Relaxed crystal structures

Ti3AuO (Pm-3m), relaxed in PBEsol:
{"group": "Pm-3m", "cell": {"a": 4.079}, "sites": [["Ti", "3c", 0, 0.5, 0.5], ["Au", "1a", 0, 0, 0], ["O", "1b", 0.5, 0.5, 0.5]]}

Ti6As2O (C2/m), relaxed in r2SCAN:
{"group": "C2/m", "cell": {"a": 9.957, "b": 3.35, "c": 7.867, "beta": 91.28}, "sites": [["Ti", "4i", 0.0504, 0, 0.7411], ["Ti", "4i", 0.3642, 0, 0.5527], ["Ti", "4i", 0.3685, 0, 0.9587], ["As", "4i", 0.2463, 0, 0.2505], ["O", "2a", 0, 0, 0]]}
